Relaxed point defects in SnCa4S5 (C2/m)

Each is one defect in a periodic cell, named by the atoms that it adds and removes. Nearby atoms may have rearranged, and its site needn't be the most stable one. Unless it was free, the lattice is the bulk crystal's, which may come from another functional.

One interstitial H atom (Ca20HS25Sn5, charge +1), loosely relaxed in r2SCAN:
51
Lattice="-4.9075 0 8.6583 -6.7359 10.1125 0.0058 -6.7359 -10.1125 0.0058" pbc="T T T"
Sn -6.882 -2.21 0.107
Sn -6.886 2.213 0.11
S -8.628 -3.994 0.893
S -1.929 -2.003 0.887
S -8.658 -0.001 0.912
S -1.927 2.001 0.887
S -8.63 3.992 0.894
Ca -3.718 -4.04 1.75
Ca -3.716 4.04 1.75
Ca -10.474 -1.999 1.761
Ca -3.715 0 1.811
Ca -10.475 1.998 1.762
S -12.251 -4.037 2.628
S -5.543 -2.039 2.639
S -12.286 -0.001 2.647
S -5.544 2.039 2.637
S -12.251 4.036 2.629
Ca -7.385 -8.086 3.455
Ca -7.372 -4.068 3.467
Ca -7.388 0 3.461
Ca -7.372 4.067 3.468
Ca -7.386 8.086 3.455
S -9.201 -6.07 4.32
S -9.193 -2.032 4.329
S -2.47 0 4.342
S -9.193 2.031 4.329
S -9.201 6.068 4.32
Ca -11.018 -0.001 5.132
Ca -11.019 -8.09 5.212
Ca -11.007 -4.033 5.207
Ca -11.007 4.03 5.207
Ca -11.017 8.089 5.212
S -12.84 -6.033 6.008
S -12.858 -2.014 6.034
S -6.168 -0.002 6.044
S -12.859 2.012 6.035
S -12.839 6.031 6.007
Ca -14.676 -4.03 6.887
Ca -7.885 -2.149 6.868
Ca -14.666 -0.001 6.924
Ca -7.886 2.144 6.869
Ca -14.676 4.028 6.886
S -9.507 -0.004 7.678
S -9.756 -4.083 7.78
S -16.49 -2.037 7.77
H -10.853 0.028 7.848
S -16.49 2.036 7.771
S -9.757 4.083 7.781
Sn -11.564 -6.136 8.648
Sn -11.563 6.139 8.648
Sn -4.981 0 8.657

One interstitial H atom (Ca20HS25Sn5, charge -1), loosely relaxed in r2SCAN:
51
Lattice="-4.9075 0 8.6583 -6.7359 10.1125 0.0058 -6.7359 -10.1125 0.0058" pbc="T T T"
Sn -6.781 -6.069 0.007
Sn -6.648 2.294 0.192
Sn -6.646 5.808 0.184
S -8.672 -4.063 0.901
S -1.89 -2.042 0.915
S -8.628 0.013 0.921
S -1.936 2.035 0.896
S -8.851 4.043 0.879
H -6.193 4.04 1.168
Ca -3.754 -4.025 1.743
Ca -3.692 -0.037 1.749
Ca -10.491 2 1.75
Ca -3.841 4.044 1.71
Ca -10.43 -1.99 1.755
S -5.56 -6.069 2.62
S -5.529 -2.039 2.659
S -12.263 0.013 2.666
S -5.472 1.879 2.747
S -12.209 -3.907 2.751
Ca -7.311 4.043 3.334
Ca -7.393 -8.081 3.457
Ca -7.395 -4.059 3.456
Ca -7.378 -0.034 3.471
Ca -7.377 8.12 3.47
S -9.231 -6.069 4.309
S -9.17 2.021 4.294
S -9.168 6.066 4.293
S -9.183 -2.021 4.353
S -15.919 -0.006 4.36
Ca -10.995 -8.11 5.246
Ca -10.995 -4.027 5.246
Ca -11.001 0.034 5.241
Ca -11.011 4.044 5.162
Ca -11 8.053 5.238
S -6.127 -4.069 6.008
S -12.843 -1.987 6.046
S -6.106 -0.039 6.04
S -12.863 2.044 6.013
S -6.11 4.044 5.977
Ca -7.952 -6.069 6.878
Ca -14.632 -4.018 6.882
Ca -7.909 -2.049 6.937
Ca -14.645 0.025 6.943
Ca -7.896 1.992 6.876
S -9.61 4.045 7.57
S -9.757 -4.035 7.764
S -16.461 -2.013 7.777
S -9.724 -0.014 7.772
S -16.493 2.009 7.769
Sn -11.641 -1.956 8.661
Sn -11.642 10.048 8.661

One interstitial H atom (Ca20HS25Sn5, atomic moments summing to 0.6 μB), loosely relaxed in r2SCAN:
51
Lattice="-4.9075 0 8.6583 -6.7359 10.1125 0.0058 -6.7359 -10.1125 0.0058" pbc="T T T"
Sn -6.792 -2.019 0.021
Sn -6.839 6.062 0.025
S -8.628 -4.048 0.91
S -2.003 -1.994 0.943
S -8.638 0.013 0.912
S -1.966 2.02 0.905
S -8.635 4.119 0.886
Ca -10.476 2.018 1.735
Ca -3.741 4.07 1.746
Ca -3.76 -4.02 1.773
Ca -10.449 -2.015 1.761
Ca -3.777 0.012 1.777
S -5.533 -6.062 2.634
S -12.286 -0.002 2.635
S -5.546 2.042 2.642
S -5.548 6.081 2.642
S -5.549 -2.01 2.696
Ca -7.394 -8.087 3.444
Ca -7.391 -4.04 3.459
Ca -7.401 0.017 3.456
Ca -7.392 4.061 3.45
Ca -7.399 8.103 3.472
S -9.207 -6.06 4.324
S -9.203 -2.018 4.341
S -2.478 0.012 4.34
S -9.217 2.045 4.318
S -9.211 6.073 4.337
Ca -11.011 -8.087 5.218
Ca -11.018 -4.041 5.206
Ca -11.018 0.008 5.193
Ca -11.021 4.065 5.208
Ca -11.011 8.106 5.291
S -6.153 -4.042 6.029
S -12.836 -2.018 6.019
S -6.186 0.043 6.006
S -12.852 2.048 6.003
S -6.113 4.02 5.997
Ca -7.952 -6.066 6.898
Ca -14.601 -4.114 6.883
Ca -7.959 -2.011 6.918
Ca -14.626 0.045 6.904
Ca -7.968 2.044 6.902
S -16.163 -2.082 7.718
S -9.766 -4.054 7.768
S -9.77 0.031 7.762
S -16.477 2.038 7.762
S -9.776 4.051 7.767
H -11.203 8.427 7.803
Sn -5.114 -0.018 8.637
Sn -11.61 2.02 8.646
Sn -11.61 -6.076 8.654
